Relaxed structures from a DFT study of an adlayer of hfac on Cu(111)

They can include metastable forms and reference structures, such as a clean host or a free molecule. Learned potentials proposed many of the starting structures, and made any amorphous part.

A slab (C30Cu100F36H6O12), relaxed in rev-vdW-DF2 with the first 50 atoms held:
184
Lattice="12.7551 0 0 -6.3776 11.0463 0 0 0 27.5" pbc="T T F"
Cu 1.275 0.736 6
Cu 3.826 0.736 6
Cu 6.378 0.736 6
Cu 8.929 0.736 6
Cu 11.48 0.736 6
Cu 0 2.946 6
Cu 2.551 2.946 6
Cu 5.102 2.946 6
Cu 7.653 2.946 6
Cu 10.204 2.946 6
Cu -1.276 5.155 6
Cu 1.275 5.155 6
Cu 3.826 5.155 6
Cu 6.378 5.155 6
Cu 8.929 5.155 6
Cu -2.551 7.364 6
Cu 0 7.364 6
Cu 2.551 7.364 6
Cu 5.102 7.364 6
Cu 7.653 7.364 6
Cu -3.827 9.573 6
Cu -1.276 9.573 6
Cu 1.275 9.573 6
Cu 3.826 9.573 6
Cu 6.378 9.573 6
Cu 0 0 8.083
Cu 2.551 0 8.083
Cu 5.102 0 8.083
Cu 7.653 0 8.083
Cu 10.204 0 8.083
Cu -1.276 2.209 8.083
Cu 1.276 2.209 8.083
Cu 3.826 2.209 8.083
Cu 6.378 2.209 8.083
Cu 8.929 2.209 8.083
Cu -2.551 4.418 8.083
Cu 0 4.418 8.083
Cu 2.551 4.418 8.083
Cu 5.102 4.418 8.083
Cu 7.653 4.418 8.083
Cu -3.827 6.628 8.083
Cu -1.276 6.628 8.083
Cu 1.275 6.628 8.083
Cu 3.826 6.628 8.083
Cu 6.378 6.628 8.083
Cu -5.102 8.837 8.083
Cu -2.551 8.837 8.083
Cu 0 8.837 8.083
Cu 2.551 8.837 8.083
Cu 5.102 8.837 8.083
Cu 7.648 1.503 10.15
Cu 10.208 1.483 10.122
Cu 3.828 3.688 10.141
Cu 5.107 5.89 10.13
Cu 7.647 5.889 10.133
Cu -2.561 10.312 10.123
Cu -0.002 10.309 10.111
Cu 2.549 10.309 10.118
Cu 0.003 1.478 10.165
Cu 2.525 1.464 10.155
Cu 5.084 1.488 10.15
Cu -1.279 3.704 10.21
Cu 1.251 3.68 10.151
Cu 6.385 3.675 10.151
Cu 8.911 3.685 10.173
Cu -2.537 5.906 10.239
Cu -0.036 5.873 10.174
Cu 2.533 5.92 10.166
Cu -3.798 8.095 10.174
Cu -1.294 8.077 10.174
Cu 1.284 8.074 10.171
Cu 3.785 8.079 10.175
Cu 6.373 8.128 10.154
Cu -5.117 10.316 10.183
Cu 5.112 10.295 10.156
Cu 6.39 0.722 12.145
Cu 8.906 0.727 12.149
Cu 11.42 0.718 12.141
Cu 2.559 2.978 12.148
Cu 1.286 5.184 12.148
Cu 3.785 5.207 12.136
Cu 5.081 7.377 12.148
Cu 7.642 7.357 12.126
Cu -1.255 9.575 12.121
Cu 1.276 9.567 12.116
Cu 1.21 0.769 12.243
Cu 3.886 0.772 12.161
Cu 10.159 2.923 12.184
Cu 5.069 2.951 12.207
Cu 8.907 5.143 12.175
Cu 6.369 5.176 12.164
Cu 0.02 7.351 12.162
Cu -3.818 9.522 12.165
Cu 3.811 9.566 12.155
Cu -0.037 2.946 12.254
Cu 7.665 2.899 12.337
Cu 6.358 9.57 12.298
Cu -1.298 5.14 12.421
Cu -2.547 7.381 12.447
Cu 2.615 7.445 12.767
O 2.678 0.002 13.621
O 6.226 3.753 13.755
O 0.447 2.136 14.027
F 0.751 9.293 14.311
O 6.52 9.818 14.304
F 1.197 4.792 14.392
O -1.586 4.953 14.39
F 7.595 7.495 14.439
O -2.413 7.666 14.414
F 3.758 4.893 14.51
F 5.432 6.291 14.515
F 2.567 10.472 14.543
F 10.403 2.568 14.608
F 8.468 5.497 14.563
F 0.395 6.828 14.559
F 11.073 0.507 14.682
F 4.84 1.211 14.75
O 2.902 7.634 14.794
C -3.57 10.982 14.919
C 5.913 4.029 15.019
C -0.061 2.106 15.223
C 4.938 5.179 15.154
C 0.492 5.651 15.234
C 1.722 9.652 15.238
F -1.437 10.139 15.189
C 11.214 1.722 15.296
O 7.878 1.853 15.297
C 8.356 6.663 15.256
C 4.216 0.212 15.427
C 7.016 9.934 15.446
C -0.903 5.107 15.467
C -3.065 7.365 15.487
O 2.806 2.669 15.646
C 2.472 8.417 15.733
C -4.499 10.509 15.809
C 7.302 2.375 16.243
C 6.352 3.456 16.164
F 5.409 8.359 16.223
F 1.103 10.375 16.152
F 1.25 5.814 16.301
F 7.623 6.422 16.338
C 0.582 2.304 16.419
F 4.669 5.514 16.394
F 10.744 1.625 16.531
C 1.976 2.609 16.552
C 6.192 9.361 16.636
F 4.255 0.477 16.731
O 9.269 4.163 16.772
C -1.216 4.899 16.797
C -2.786 7.654 16.806
O -0.456 8.165 16.809
H -4.231 10.507 16.865
H 5.957 3.85 17.098
C 2.597 8.422 17.11
F 5.412 10.329 17.169
H -0.009 2.228 17.33
C -1.553 8.161 17.348
C -2.449 4.453 17.365
H -0.42 5.124 17.502
H -3.57 7.43 17.53
F 6.998 8.902 17.617
H 2.245 9.346 17.564
C 7.484 1.819 17.704
F 8.616 1.121 17.855
F 6.444 0.988 17.982
C 2.438 2.79 18.031
F 3.708 3.197 18.115
O 3.058 6.255 18.081
C 3.007 7.474 18.119
F 7.451 2.803 18.624
F 2.333 1.588 18.668
F 1.647 3.666 18.686
C -1.671 8.697 18.811
C -2.448 4.311 18.924
F -2.604 9.689 18.876
F -0.507 9.186 19.249
F 10.321 2.997 19.257
F 9.202 4.874 19.445
F -1.371 4.884 19.513
C 3.403 8.132 19.49
F 4.748 8.351 19.483
F -2.073 7.713 19.65
F 2.8 9.323 19.718
F 3.12 7.319 20.515
